Relaxed crystal structures

Li3Ti2V3O10 (P-1), relaxed in r2SCAN+U:
{"group": "P-1", "cell": {"a": 5.146, "b": 5.122, "c": 7.782, "alpha": 71.26, "beta": 71.63, "gamma": 78.69}, "sites": [["V", "1a", 0, 0, 0], ["Li", "2i", 0.4971, 0.6994, 0.1152], ["Ti", "2i", 0.0187, 0.391, 0.2005], ["Li", "1h", 0.5, 0.5, 0.5], ["V", "2i", 0.025, 0.1923, 0.5973], ["O", "2i", 0.2175, 0.0481, 0.1524], ["O", "2i", 0.2032, 0.8273, 0.5628], ["O", "2i", 0.2181, 0.6263, 0.961], ["O", "2i", 0.2212, 0.4662, 0.3504], ["O", "2i", 0.2159, 0.2582, 0.7621]]}
